Relaxed point defects in CdCuGaS3 (I-42d)

Each is one defect in a periodic cell, named by the atoms that it adds and removes. Nearby atoms may have rearranged, and its site needn't be the most stable one. Unless it was free, the lattice is the bulk crystal's, which may come from another functional.

One S vacancy (Cd16Cu16Ga16S47, charge +2), relaxed in r2SCAN:
95
Lattice="0 10.9316 0 10.9316 5.4658 0 2.7329 -2.7329 -16.6062" pbc="T T T"
Cd 10.847 5.432 -16.596
Cd 8.233 8.182 -16.598
Cd 10.96 10.912 -16.576
Cd 13.615 13.609 -16.604
S 9.568 1.347 -14.975
S 12.231 4.032 -15.011
S 6.867 4.097 -15.029
S 4.099 6.852 -14.977
S 6.797 9.585 -14.995
S 9.569 6.851 -14.947
S 12.393 9.494 -14.944
Cu 8.259 10.863 -13.755
Ga 10.906 2.7 -13.703
Cu 2.769 5.487 -13.699
Cu 8.172 5.47 -13.695
Ga 5.457 8.196 -13.733
Ga 10.949 8.176 -13.703
Cu 2.367 -0.368 -13.385
Ga 5.971 3.165 -13.224
S 6.852 1.261 -12.5
S 9.563 4.105 -12.451
S 9.585 9.546 -12.45
S 4.129 9.598 -12.469
S 12.301 12.288 -12.454
S 4.141 4.157 -12.387
S 12.318 6.839 -12.414
S 6.821 6.858 -12.445
Cu 8.076 2.777 -11.272
Cu 2.762 2.76 -11.162
Cu 8.198 8.209 -11.182
Cu 2.701 8.266 -11.239
Ga 10.918 10.947 -11.166
Ga 5.446 0.004 -11.115
Ga 10.913 5.475 -11.139
Ga 5.435 5.601 -11.073
S 9.526 12.326 -9.972
S 4.105 1.372 -9.909
S 12.281 4.121 -9.919
S 6.798 4.164 -9.917
S 9.554 6.833 -9.918
S 4.044 6.92 -9.887
S 6.834 9.583 -9.924
S 12.296 9.599 -9.934
Cd 2.719 0.002 -8.289
Cd 5.476 2.744 -8.269
Cd 2.724 5.473 -8.287
Cd 8.221 5.472 -8.273
Cd 5.475 8.24 -8.261
Cd 10.938 8.213 -8.296
Cd 8.211 10.953 -8.306
Cd 10.918 13.645 -8.308
S 1.38 1.38 -6.679
S 4.083 4.11 -6.677
S 9.565 4.086 -6.679
S 1.37 6.837 -6.677
S 6.839 6.836 -6.683
S 4.077 9.587 -6.666
S 9.547 9.574 -6.686
S 6.851 12.296 -6.675
Ga 2.742 2.733 -5.437
Cu 5.47 5.468 -5.425
Cu 10.94 5.464 -5.435
Ga 2.735 8.197 -5.442
Ga 8.187 8.208 -5.445
Cu 5.468 10.939 -5.415
Cu 10.929 10.929 -5.424
Ga 8.212 13.656 -5.436
S 1.365 4.097 -4.163
S 6.854 4.11 -4.178
S 4.1 6.833 -4.168
S 9.547 6.816 -4.193
S 1.38 9.574 -4.173
S 6.824 9.568 -4.161
S 9.567 12.283 -4.151
S 4.103 1.371 -4.15
Ga 10.915 8.184 -2.968
Ga 5.505 2.741 -2.935
Cu 2.738 5.465 -2.937
Cu 8.212 5.461 -2.904
Ga 5.462 8.196 -2.904
Cu 2.749 10.924 -2.893
Cu 8.187 10.929 -2.889
Ga 10.944 13.678 -2.935
S 1.245 1.29 -1.684
S 4.124 4.112 -1.669
S 1.384 6.837 -1.655
S 6.801 6.81 -1.651
S 9.512 9.458 -1.664
S 4.123 9.567 -1.619
S 6.824 12.311 -1.615
S 9.566 14.988 -1.643
Cd 2.98 2.367 -0.365
Cd 10.62 11.137 -0.309
Cd 5.509 5.409 -0.019
Cd 2.707 8.236 -0.015

One S vacancy (Cd16Cu16Ga16S47, charge -2), relaxed in r2SCAN:
95
Lattice="0 10.9316 0 10.9316 5.4658 0 2.7329 -2.7329 -16.6062" pbc="T T T"
Cd 8.138 2.721 -16.593
Cd 5.486 5.377 -16.595
Cd 8.102 8.297 -16.599
Cd 11.053 10.822 -16.584
Cd 4.96 0.25 -16.384
Cd 3.107 2.178 -16.279
S 12.222 4.052 -15.062
S 6.694 9.686 -15.056
S 9.593 1.306 -15.037
S 6.863 4.094 -14.964
S 4.099 6.863 -15.008
S 9.557 6.923 -15.013
S 12.483 9.402 -15.05
Ga 5.16 2.538 -13.908
Ga 10.884 2.698 -13.773
Cu 8.195 5.505 -13.761
Ga 5.463 8.234 -13.787
Ga 10.996 8.217 -13.785
Cu 2.734 5.457 -13.731
Cu 8.168 10.91 -13.732
Cu 2.5 -0.242 -13.577
S 9.569 4.125 -12.494
S 6.836 6.896 -12.488
S 12.343 6.851 -12.462
S 4.132 9.621 -12.479
S 9.615 9.571 -12.508
S 12.299 12.32 -12.49
S 6.906 1.37 -12.436
S 4.091 4.218 -12.386
Ga 5.563 0.049 -11.211
Cu 2.784 2.783 -11.187
Cu 8.198 2.782 -11.21
Ga 5.437 5.545 -11.198
Ga 10.941 5.474 -11.219
Cu 2.733 8.25 -11.236
Cu 8.23 8.232 -11.233
Ga 10.943 10.95 -11.212
S 9.585 6.834 -9.953
S 4.132 1.35 -9.934
S 12.292 4.134 -9.934
S 6.828 4.174 -9.938
S 4.093 6.921 -9.902
S 6.857 9.57 -9.919
S 12.284 9.591 -9.928
S 9.593 12.312 -9.943
Cd 2.758 0.01 -8.313
Cd 5.484 2.763 -8.327
Cd 2.75 5.49 -8.336
Cd 8.21 5.486 -8.317
Cd 5.477 8.24 -8.269
Cd 10.936 8.205 -8.298
Cd 8.223 10.953 -8.323
Cd 10.952 13.664 -8.297
S 1.391 1.369 -6.68
S 4.079 4.104 -6.691
S 9.553 4.104 -6.688
S 1.392 6.826 -6.678
S 6.851 6.833 -6.675
S 4.071 9.573 -6.65
S 9.542 9.562 -6.68
S 6.861 12.316 -6.694
Ga 2.734 2.743 -5.404
Cu 5.461 5.466 -5.407
Cu 10.941 5.458 -5.414
Ga 2.735 8.181 -5.395
Ga 8.199 8.193 -5.408
Cu 5.481 10.95 -5.42
Cu 10.936 10.927 -5.415
Ga 8.206 13.672 -5.408
S 4.123 1.384 -4.158
S 9.565 6.827 -4.161
S 6.823 9.56 -4.157
S 9.569 12.3 -4.155
S 1.365 4.101 -4.146
S 6.83 4.099 -4.146
S 4.089 6.808 -4.121
S 1.352 9.53 -4.147
Cu 8.206 5.463 -2.883
Ga 5.465 8.191 -2.863
Cu 2.755 10.907 -2.924
Cu 8.194 10.937 -2.889
Ga 5.443 2.768 -2.821
Cu 2.715 5.455 -2.798
Ga 10.913 8.197 -2.849
Ga 10.956 13.612 -2.815
S 1.373 1.333 -1.712
S 4.052 4.021 -1.55
S 6.812 6.819 -1.623
S 4.107 9.552 -1.621
S 9.592 9.616 -1.648
S 6.82 12.302 -1.619
S 9.575 15.011 -1.624
S 1.272 6.754 -1.526
Cd 0.045 0.021 -0.058
Cd 8.175 8.287 -0.064

One S vacancy (Cd16Cu16Ga16S47, charge +1, atomic moments summing to 0.7 μB), relaxed in r2SCAN:
95
Lattice="0 10.9316 0 10.9316 5.4658 0 2.7329 -2.7329 -16.6062" pbc="T T T"
Cd 10.824 5.434 -16.586
Cd 8.234 8.165 -16.584
Cd 10.954 10.917 -16.568
S 6.844 4.111 -15.162
S 9.56 1.344 -14.98
S 12.219 4.027 -15.016
S 4.09 6.854 -14.995
S 6.803 9.571 -14.995
S 9.558 6.838 -14.926
S 12.387 9.5 -14.943
Ga 10.89 2.699 -13.696
Cu 8.109 5.42 -13.712
Cu 2.764 5.495 -13.69
Ga 5.446 8.19 -13.733
Ga 10.958 8.164 -13.701
Cu 8.256 10.858 -13.736
Cu 2.364 -0.381 -13.388
Ga 6.262 3.426 -13.016
S 6.841 1.204 -12.496
S 9.594 9.532 -12.451
S 4.111 9.571 -12.464
S 12.286 12.289 -12.456
S 9.567 4.108 -12.443
S 4.1 4.176 -12.4
S 12.334 6.835 -12.411
S 6.801 6.858 -12.44
Cu 2.785 2.763 -11.169
Cu 8.058 2.768 -11.25
Cu 2.686 8.247 -11.227
Cu 8.192 8.202 -11.187
Ga 10.918 10.937 -11.168
Ga 5.481 -0.011 -11.149
Ga 10.919 5.471 -11.148
Ga 5.381 5.57 -11.09
S 9.534 12.317 -9.963
S 4.121 1.351 -9.92
S 12.277 4.12 -9.909
S 6.781 4.18 -9.866
S 9.551 6.822 -9.92
S 4.038 6.924 -9.868
S 6.829 9.554 -9.902
S 12.287 9.584 -9.927
Cd 2.736 0.007 -8.307
Cd 5.463 2.737 -8.276
Cd 2.712 5.467 -8.297
Cd 8.211 5.473 -8.266
Cd 10.927 8.204 -8.304
Cd 8.205 10.943 -8.323
Cd 10.917 13.638 -8.309
Cd 5.472 8.23 -8.247
S 1.386 1.379 -6.686
S 4.075 4.11 -6.678
S 9.566 4.083 -6.677
S 1.369 6.835 -6.67
S 6.842 6.836 -6.665
S 4.069 9.587 -6.661
S 9.546 9.572 -6.689
S 6.851 12.291 -6.684
Ga 2.739 2.737 -5.438
Cu 5.464 5.461 -5.424
Cu 10.945 5.465 -5.443
Ga 2.732 8.198 -5.438
Ga 8.19 8.212 -5.442
Cu 5.472 10.938 -5.421
Cu 10.923 10.927 -5.425
Ga 8.208 13.651 -5.445
S 4.104 1.371 -4.163
S 1.36 4.098 -4.164
S 6.852 4.102 -4.184
S 4.1 6.834 -4.167
S 9.559 6.822 -4.2
S 1.373 9.574 -4.174
S 6.833 9.576 -4.164
S 9.559 12.283 -4.155
Ga 10.914 8.189 -2.958
Ga 5.504 2.734 -2.937
Cu 2.74 5.461 -2.934
Cu 8.219 5.457 -2.924
Ga 5.468 8.202 -2.908
Cu 2.743 10.936 -2.906
Cu 8.19 10.929 -2.875
Ga 10.932 13.678 -2.937
S 1.253 1.301 -1.683
S 4.135 4.106 -1.679
S 1.374 6.843 -1.676
S 6.822 6.816 -1.679
S 4.136 9.592 -1.651
S 9.515 9.461 -1.649
S 6.82 12.309 -1.611
S 9.56 14.994 -1.647
Cd 3 2.368 -0.354
Cd 10.626 11.155 -0.299
Cd 2.717 8.254 -0.05
Cd 5.512 5.433 -0.032
Cd 10.882 16.35 0.001

One S vacancy (Cd16Cu16Ga16S47, charge -1, atomic moments summing to 0.7 μB), relaxed in r2SCAN:
95
Lattice="0 10.9316 0 10.9316 5.4658 0 2.7329 -2.7329 -16.6062" pbc="T T T"
Cd 8.109 8.304 -16.604
Cd 11.05 10.829 -16.594
Cd 5.066 0.313 -16.365
Cd 3.171 2.286 -16.239
S 12.215 4.043 -15.068
S 9.588 1.305 -15.034
S 6.877 4.103 -14.992
S 4.091 6.848 -15.006
S 9.539 6.912 -15.012
S 12.456 9.399 -15.041
S 6.688 9.673 -15.047
Ga 5.291 2.646 -13.956
Ga 10.888 2.691 -13.769
Ga 5.449 8.221 -13.783
Ga 10.971 8.204 -13.776
Cu 2.72 5.449 -13.74
Cu 8.201 5.501 -13.743
Cu 8.159 10.919 -13.74
Cu 2.435 -0.297 -13.521
S 6.819 1.39 -12.51
S 4.099 4.139 -12.461
S 9.562 4.106 -12.489
S 12.316 6.839 -12.453
S 6.823 6.876 -12.491
S 4.112 9.603 -12.479
S 9.589 9.569 -12.507
S 12.294 12.303 -12.488
Ga 5.505 0.054 -11.217
Cu 8.164 2.747 -11.242
Cu 2.772 2.767 -11.2
Ga 5.449 5.489 -11.225
Ga 10.923 5.46 -11.197
Cu 2.723 8.229 -11.23
Cu 8.209 8.224 -11.231
Ga 10.928 10.941 -11.209
S 9.558 12.302 -9.96
S 4.112 1.358 -9.929
S 6.823 4.143 -9.947
S 12.286 4.118 -9.928
S 9.566 6.829 -9.949
S 4.098 6.861 -9.944
S 6.833 9.593 -9.95
S 12.289 9.59 -9.942
Cd 2.748 0.001 -8.303
Cd 5.478 2.753 -8.309
Cd 2.742 5.487 -8.326
Cd 8.196 5.474 -8.311
Cd 5.471 8.219 -8.307
Cd 10.942 8.197 -8.306
Cd 8.205 10.941 -8.316
Cd 10.919 13.658 -8.302
S 1.389 1.366 -6.675
S 4.079 4.108 -6.689
S 9.548 4.105 -6.675
S 1.388 6.841 -6.683
S 6.85 6.846 -6.678
S 4.089 9.566 -6.664
S 9.551 9.563 -6.688
S 6.858 12.309 -6.682
Ga 2.736 2.743 -5.408
Cu 5.466 5.47 -5.411
Cu 10.94 5.462 -5.398
Ga 2.739 8.194 -5.402
Ga 8.207 8.2 -5.409
Cu 5.482 10.938 -5.407
Cu 10.94 10.93 -5.419
Ga 8.205 13.668 -5.4
S 4.112 1.376 -4.152
S 1.374 4.11 -4.146
S 6.827 4.101 -4.14
S 4.096 6.822 -4.129
S 9.579 6.847 -4.137
S 1.364 9.546 -4.131
S 6.849 9.571 -4.138
S 9.577 12.295 -4.146
Cu 8.21 5.466 -2.885
Ga 5.469 8.202 -2.87
Cu 2.735 10.939 -2.885
Cu 8.239 10.914 -2.854
Ga 5.447 2.75 -2.832
Cu 2.729 5.468 -2.818
Ga 10.937 8.216 -2.834
Ga 10.958 13.617 -2.822
S 1.401 1.401 -1.628
S 4.066 4.04 -1.563
S 6.825 6.837 -1.628
S 4.115 9.567 -1.623
S 9.668 9.636 -1.566
S 6.829 12.3 -1.621
S 9.585 15.016 -1.625
S 1.294 6.762 -1.532
Cd 0.047 0.014 -0.056
Cd 8.174 8.297 -0.062
Cd 5.452 5.444 -0.014
Cd 2.747 8.152 -0.016

One Cd vacancy (Cd15Cu16Ga16S48, charge -2), relaxed in r2SCAN:
95
Lattice="0 10.9316 0 10.9316 5.4658 0 2.7329 -2.7329 -16.6062" pbc="T T T"
Cd 11.073 5.335 -16.556
Cd 5.32 5.598 -16.557
S 12.424 3.91 -15.071
S 3.965 7.018 -15.072
S 4.094 1.361 -14.99
S 9.563 1.385 -14.982
S 6.786 4.113 -15.02
S 9.599 6.81 -15.018
S 6.823 9.539 -14.983
S 12.296 9.568 -14.987
Cu 2.665 -0.066 -13.794
Ga 5.455 2.731 -13.769
Ga 10.982 2.784 -13.803
Cu 2.786 5.538 -13.789
Ga 5.403 8.145 -13.801
Ga 10.932 8.195 -13.771
Cu 8.191 5.459 -13.749
Cu 8.192 10.925 -13.739
S 6.826 1.372 -12.469
S 4.091 4.107 -12.485
S 9.565 4.094 -12.472
S 6.824 6.833 -12.473
S 12.297 6.822 -12.483
S 4.098 9.567 -12.466
S 9.564 9.553 -12.467
S 12.288 12.297 -12.463
Ga 5.456 -0.009 -11.217
Cu 2.729 2.73 -11.224
Cu 8.196 2.733 -11.21
Ga 5.464 5.464 -11.22
Ga 10.924 5.465 -11.218
Cu 2.729 8.197 -11.213
Cu 8.191 8.191 -11.207
Ga 10.931 10.938 -11.216
S 4.102 1.352 -9.936
S 6.822 4.114 -9.934
S 12.286 4.116 -9.935
S 4.106 6.812 -9.934
S 9.57 6.817 -9.929
S 6.826 9.583 -9.932
S 12.289 9.576 -9.938
S 9.564 12.28 -9.932
Cd 2.73 -0.001 -8.306
Cd 5.462 2.73 -8.303
Cd 2.734 5.459 -8.31
Cd 8.193 5.466 -8.302
Cd 5.466 8.195 -8.305
Cd 10.933 8.202 -8.298
Cd 8.191 10.935 -8.301
Cd 10.929 13.663 -8.303
S 1.394 1.378 -6.674
S 4.088 4.098 -6.673
S 9.545 4.095 -6.676
S 1.392 6.835 -6.681
S 6.852 6.843 -6.672
S 4.086 9.56 -6.679
S 9.546 9.569 -6.676
S 6.847 12.308 -6.668
Ga 2.74 2.738 -5.386
Cu 5.476 5.465 -5.399
Cu 10.937 5.468 -5.405
Ga 2.733 8.202 -5.393
Ga 8.212 8.197 -5.387
Cu 5.464 10.933 -5.399
Cu 10.939 10.934 -5.406
Ga 8.206 13.663 -5.386
S 1.376 9.563 -4.15
S 4.098 1.362 -4.125
S 1.361 4.092 -4.14
S 6.841 4.104 -4.127
S 4.109 6.833 -4.137
S 9.564 6.832 -4.144
S 6.832 9.569 -4.137
S 9.581 12.307 -4.139
Cu 2.736 5.457 -2.867
Cu 8.204 10.947 -2.866
Ga 5.468 2.736 -2.844
Cu 8.273 5.401 -2.818
Ga 10.983 8.139 -2.806
Ga 5.47 8.201 -2.833
Cu 2.665 10.993 -2.825
Ga 10.889 13.728 -2.806
S 4.08 4.056 -1.591
S 1.359 6.848 -1.626
S 6.828 6.823 -1.617
S 9.575 9.548 -1.626
S 4.104 9.571 -1.617
S 6.851 12.342 -1.591
S 1.187 1.239 -1.538
S 9.75 15.156 -1.533
Cd 2.61 2.585 -0.046
Cd 5.446 5.462 0.001
Cd 5.483 10.934 0.001
Cd 10.929 10.933 -0.011
Cd 8.318 13.815 -0.046

One Cd vacancy (Cd15Cu16Ga16S48, charge -1, atomic moments summing to 0.9 μB), relaxed in r2SCAN:
95
Lattice="0 10.9316 0 10.9316 5.4658 0 2.7329 -2.7329 -16.6062" pbc="T T T"
Cd 8.177 2.73 -16.604
Cd 11.069 5.337 -16.554
Cd 5.317 5.594 -16.553
Cd 8.218 8.205 -16.604
S 12.426 3.92 -15.062
S 3.961 7.012 -15.061
S 4.093 1.362 -14.988
S 9.564 1.384 -14.986
S 6.787 4.116 -15.022
S 9.597 6.808 -15.02
S 6.822 9.54 -14.985
S 12.294 9.567 -14.99
Cu 2.667 -0.059 -13.788
Ga 5.463 2.728 -13.772
Ga 10.977 2.782 -13.807
Cu 2.782 5.533 -13.781
Ga 5.409 8.145 -13.8
Ga 10.926 8.195 -13.775
Cu 8.193 5.46 -13.748
Cu 8.195 10.926 -13.742
S 6.828 1.37 -12.472
S 4.094 4.107 -12.489
S 9.565 4.092 -12.476
S 6.826 6.833 -12.476
S 12.295 6.824 -12.486
S 4.097 9.563 -12.469
S 9.561 9.551 -12.471
S 12.287 12.302 -12.465
Ga 5.456 -0.008 -11.218
Cu 2.73 2.733 -11.229
Cu 8.198 2.734 -11.21
Ga 5.468 5.467 -11.216
Ga 10.921 5.461 -11.216
Cu 2.729 8.199 -11.211
Cu 8.19 8.193 -11.206
Ga 10.929 10.932 -11.216
S 4.1 1.354 -9.941
S 6.822 4.111 -9.936
S 12.284 4.114 -9.936
S 4.105 6.813 -9.935
S 9.57 6.816 -9.933
S 6.824 9.582 -9.936
S 12.29 9.573 -9.942
S 9.565 12.278 -9.935
Cd 2.729 0.001 -8.309
Cd 5.461 2.731 -8.305
Cd 2.733 5.459 -8.31
Cd 8.193 5.466 -8.304
Cd 5.465 8.197 -8.305
Cd 10.929 8.2 -8.301
Cd 8.19 10.934 -8.3
Cd 10.928 13.66 -8.304
S 1.39 1.377 -6.674
S 4.088 4.097 -6.67
S 9.544 4.093 -6.677
S 1.388 6.832 -6.677
S 6.85 6.841 -6.67
S 4.084 9.563 -6.677
S 9.547 9.566 -6.673
S 6.843 12.307 -6.665
Ga 2.734 2.741 -5.393
Cu 5.477 5.466 -5.396
Cu 10.936 5.469 -5.406
Ga 2.731 8.201 -5.399
Ga 8.21 8.196 -5.39
Cu 5.463 10.937 -5.394
Cu 10.939 10.934 -5.4
Ga 8.206 13.662 -5.389
S 1.371 9.561 -4.151
S 4.1 1.368 -4.125
S 1.361 4.091 -4.135
S 6.84 4.102 -4.125
S 4.107 6.833 -4.138
S 9.569 6.831 -4.142
S 6.832 9.568 -4.135
S 9.581 12.308 -4.136
Cu 2.74 5.463 -2.867
Cu 8.206 10.946 -2.865
Ga 5.47 2.738 -2.834
Cu 8.272 5.405 -2.818
Ga 10.981 8.143 -2.803
Ga 5.469 8.2 -2.835
Cu 2.682 10.992 -2.833
Ga 10.89 13.724 -2.803
S 1.205 1.235 -1.552
S 4.075 4.058 -1.588
S 1.36 6.846 -1.624
S 6.828 6.824 -1.617
S 9.575 9.547 -1.621
S 4.104 9.567 -1.612
S 6.856 12.34 -1.589
S 9.753 15.162 -1.536
Cd 2.611 2.588 -0.042
Cd 10.93 10.933 -0.01
Cd 8.317 13.818 -0.049

One Ga vacancy (Cd16Cu16Ga15S48, charge -3), loosely relaxed in r2SCAN:
95
Lattice="0 10.9316 0 10.9316 5.4658 0 2.7329 -2.7329 -16.6062" pbc="T T T"
S 4.096 1.396 -14.985
S 9.556 1.389 -14.975
S 6.825 4.082 -15
S 12.305 4.072 -14.976
S 4.104 6.849 -14.995
S 9.569 6.85 -14.982
S 6.831 9.533 -14.984
S 12.292 9.543 -14.98
Cu 2.742 -0.005 -13.726
Ga 5.466 2.741 -13.731
Ga 10.931 2.732 -13.719
Cu 2.728 5.474 -13.729
Cu 8.193 5.457 -13.731
Ga 5.46 8.191 -13.723
Ga 10.931 8.195 -13.722
Cu 8.19 10.924 -13.726
S 6.828 1.369 -12.464
S 4.102 4.107 -12.463
S 9.569 4.105 -12.454
S 6.827 6.822 -12.457
S 12.297 6.825 -12.463
S 4.099 9.558 -12.451
S 9.565 9.563 -12.459
S 12.298 12.302 -12.451
Ga 5.465 0.002 -11.168
Cu 2.731 2.734 -11.205
Cu 8.196 2.734 -11.191
Ga 10.947 5.457 -11.151
Cu 2.729 8.2 -11.154
Cu 8.195 8.193 -11.191
Ga 10.927 10.933 -11.165
Ga 5.448 5.476 -11.149
S 4.088 1.35 -9.946
S 6.821 4.105 -9.93
S 12.287 4.127 -9.901
S 4.106 6.806 -9.901
S 9.576 6.825 -9.928
S 6.83 9.574 -9.941
S 12.31 9.589 -9.945
S 9.57 12.294 -9.937
Cd 5.444 2.711 -8.28
Cd 8.199 5.464 -8.288
Cd 10.956 8.22 -8.284
Cd 8.199 10.933 -8.296
Cd 2.827 -0.075 -8.207
Cd 2.639 5.543 -8.203
Cd 5.383 8.296 -8.211
Cd 11.018 13.564 -8.208
S 1.376 1.381 -6.683
S 4.099 4.093 -6.68
S 9.567 4.119 -6.696
S 6.842 6.82 -6.695
S 9.529 9.549 -6.678
S 6.88 12.321 -6.675
S 1.411 6.865 -6.621
S 4.069 9.543 -6.621
Cu 5.45 10.91 -5.492
Cu 10.953 10.963 -5.501
Ga 2.738 2.736 -5.43
Cu 5.469 5.475 -5.361
Cu 10.945 5.466 -5.361
Ga 8.152 8.2 -5.425
Ga 8.258 13.671 -5.424
S 4.109 1.357 -4.159
S 1.37 4.116 -4.16
S 6.867 4.089 -4.153
S 4.104 6.825 -4.203
S 9.546 6.851 -4.154
S 1.373 9.578 -4.201
S 6.818 9.564 -4.142
S 9.589 12.304 -4.142
Ga 5.4 8.094 -2.977
Ga 11.013 13.767 -2.977
Ga 5.472 2.73 -2.915
Cu 2.787 5.512 -2.938
Cu 8.209 5.471 -2.87
Ga 10.945 8.205 -2.916
Cu 2.694 10.898 -2.941
Cu 8.209 10.932 -2.915
S 4.124 9.554 -1.653
S 1.359 1.386 -1.622
S 4.115 4.077 -1.624
S 1.352 6.842 -1.648
S 6.85 6.858 -1.601
S 9.592 9.566 -1.627
S 6.818 12.293 -1.628
S 9.561 15.006 -1.603
Cd 2.734 8.205 -0.061
Cd 2.734 2.735 -0.007
Cd 0.019 5.5 -0.039
Cd 5.476 5.473 -0.045
Cd 10.926 5.461 -0.043
Cd 8.219 8.205 -0.006
Cd 5.449 10.9 -0.04
Cd 8.184 13.663 -0.008

One Ga vacancy (Cd16Cu16Ga15S48, charge -2, atomic moments summing to 0.9 μB), loosely relaxed in r2SCAN:
95
Lattice="0 10.9316 0 10.9316 5.4658 0 2.7329 -2.7329 -16.6062" pbc="T T T"
S 4.096 1.392 -14.988
S 9.56 1.388 -14.979
S 6.824 4.084 -15
S 12.304 4.073 -14.981
S 4.105 6.847 -14.996
S 9.565 6.851 -14.984
S 6.83 9.535 -14.987
S 12.294 9.541 -14.983
Cu 2.739 -0.005 -13.725
Ga 5.465 2.741 -13.729
Ga 10.932 2.732 -13.716
Cu 2.728 5.472 -13.73
Cu 8.193 5.459 -13.728
Ga 5.459 8.192 -13.721
Ga 10.931 8.194 -13.72
Cu 8.192 10.925 -13.728
S 6.827 1.367 -12.466
S 4.099 4.105 -12.462
S 9.569 4.106 -12.455
S 6.827 6.824 -12.456
S 12.299 6.826 -12.461
S 4.098 9.56 -12.452
S 9.566 9.565 -12.46
S 12.299 12.3 -12.453
Ga 5.464 0.002 -11.17
Cu 2.732 2.733 -11.199
Cu 8.196 2.733 -11.195
Ga 5.446 5.478 -11.154
Ga 10.951 5.454 -11.155
Cu 2.73 8.2 -11.156
Cu 8.195 8.196 -11.193
Ga 10.928 10.934 -11.168
S 4.083 1.343 -9.938
S 6.82 4.106 -9.935
S 12.293 4.126 -9.898
S 4.103 6.808 -9.9
S 9.578 6.825 -9.934
S 6.827 9.573 -9.939
S 12.313 9.593 -9.939
S 9.57 12.296 -9.935
Cd 5.443 2.716 -8.296
Cd 8.198 5.466 -8.31
Cd 10.957 8.215 -8.297
Cd 8.2 10.933 -8.305
Cd 2.837 -0.089 -8.208
Cd 2.627 5.557 -8.205
Cd 5.378 8.301 -8.225
Cd 11.025 13.56 -8.22
S 1.382 1.378 -6.684
S 4.095 4.096 -6.687
S 9.561 4.118 -6.701
S 6.843 6.819 -6.702
S 9.533 9.547 -6.68
S 6.873 12.321 -6.679
S 1.413 6.887 -6.596
S 4.069 9.527 -6.603
Cu 5.448 10.904 -5.5
Cu 10.958 10.969 -5.509
Ga 2.741 2.736 -5.437
Cu 5.466 5.484 -5.358
Cu 10.939 5.455 -5.358
Ga 8.156 8.199 -5.44
Ga 8.25 13.67 -5.438
S 4.116 1.364 -4.159
S 1.361 4.108 -4.165
S 6.865 4.1 -4.158
S 4.115 6.81 -4.171
S 9.545 6.841 -4.159
S 1.36 9.6 -4.171
S 9.583 12.303 -4.153
S 6.829 9.568 -4.15
Ga 5.42 8.121 -2.963
Ga 10.994 13.741 -2.963
Ga 5.48 2.731 -2.912
Cu 2.792 5.49 -2.929
Cu 8.207 5.471 -2.862
Ga 10.938 8.203 -2.914
Cu 2.69 10.914 -2.926
Cu 8.213 10.935 -2.91
S 1.352 6.839 -1.651
S 4.125 9.554 -1.651
S 1.354 1.382 -1.626
S 4.124 4.081 -1.627
S 6.846 6.855 -1.61
S 9.592 9.562 -1.631
S 6.822 12.296 -1.633
S 9.563 15.006 -1.615
Cd 2.736 2.737 0
Cd 0.015 5.492 -0.032
Cd 5.481 5.479 -0.03
Cd 10.921 5.454 -0.031
Cd 2.733 8.204 -0.049
Cd 8.214 8.207 0.001
Cd 5.455 10.909 -0.033
Cd 8.189 13.66 0

One interstitial S atom (Cd16Cu16Ga16S49, charge -2), loosely relaxed in r2SCAN:
97
Lattice="0 10.9316 0 10.9316 5.4658 0 2.7329 -2.7329 -16.6062" pbc="T T T"
Cd 5.585 0.047 -16.58
Cd 11.068 5.383 -16.595
Cd 13.641 8.182 -16.562
Cd 10.769 10.928 -16.6
Cd 8.257 2.759 -16.547
Cd 5.407 5.55 -16.519
Cd 3.02 8.134 -16.504
S 5.732 8.673 -15.769
S 8.619 9.933 -15.305
S 9.515 6.637 -15.062
S 4.166 1.39 -14.964
S 6.818 4.092 -14.957
S 12.549 4.155 -14.963
S 12.205 9.497 -14.982
S 9.814 1.745 -14.884
S 3.78 6.401 -14.75
Ga 10.231 8.662 -14.223
Ga 5.456 2.767 -13.693
Cu 8.19 5.408 -13.654
Ga 5.202 7.94 -13.745
Cu 2.775 0.122 -13.591
Ga 11.14 2.97 -13.621
Cu 8.433 11.321 -13.545
Cu 2.457 5.19 -13.442
S 6.813 6.84 -12.464
S 12.227 6.913 -12.5
S 6.833 1.41 -12.414
S 4.125 9.547 -12.446
S 4.103 4.017 -12.311
S 9.646 4.176 -12.348
S 12.319 12.335 -12.313
S 9.526 9.681 -12.247
Cu 2.667 2.627 -11.16
Cu 8.277 2.742 -11.175
Ga 5.497 5.449 -11.166
Ga 11.037 5.596 -11.177
Cu 8.166 8.186 -11.155
Ga 5.491 10.906 -11.183
Cu 2.783 8.245 -11.116
Ga 10.977 10.958 -11.07
S 4.129 1.315 -9.904
S 6.867 4.102 -9.912
S 12.317 4.151 -9.877
S 4.152 6.815 -9.898
S 9.58 6.86 -9.889
S 6.828 9.582 -9.877
S 12.354 9.581 -9.857
S 9.584 12.313 -9.838
Cd 2.771 -0.009 -8.265
Cd 5.507 2.696 -8.316
Cd 2.803 5.461 -8.275
Cd 8.249 5.456 -8.32
Cd 5.47 8.203 -8.268
Cd 10.957 8.207 -8.285
Cd 8.219 10.925 -8.271
Cd 10.975 13.7 -8.275
S 1.402 1.366 -6.662
S 4.134 4.055 -6.682
S 9.564 4.099 -6.666
S 1.429 6.838 -6.692
S 6.868 6.802 -6.706
S 9.571 9.553 -6.66
S 4.094 9.546 -6.634
S 6.875 12.298 -6.648
Ga 2.753 2.731 -5.414
Cu 5.517 5.421 -5.437
Cu 10.952 5.458 -5.415
Ga 2.746 8.173 -5.383
Ga 8.214 8.156 -5.447
Cu 5.482 10.929 -5.409
Cu 10.984 10.933 -5.448
Ga 8.234 13.662 -5.397
S 4.111 1.369 -4.164
S 1.399 4.121 -4.176
S 4.12 6.75 -4.188
S 9.567 6.817 -4.173
S 1.357 9.537 -4.152
S 6.846 9.506 -4.205
S 9.648 12.307 -4.189
S 6.882 4.106 -4.148
Cu 8.299 10.856 -3.035
Ga 5.536 2.687 -2.895
Ga 5.498 8.113 -2.931
Ga 10.934 8.211 -2.934
Cu 2.698 10.963 -2.925
Cu 2.764 5.442 -2.849
Cu 8.283 5.414 -2.846
Ga 10.939 13.657 -2.814
S 6.914 12.2 -1.86
S 4.049 9.422 -1.783
S 1.334 1.443 -1.72
S 9.6 9.56 -1.658
S 4.214 4.098 -1.617
S 1.374 6.807 -1.589
S 6.867 6.814 -1.639
S 9.64 15.025 -1.533
Cd 5.444 10.738 -0.206
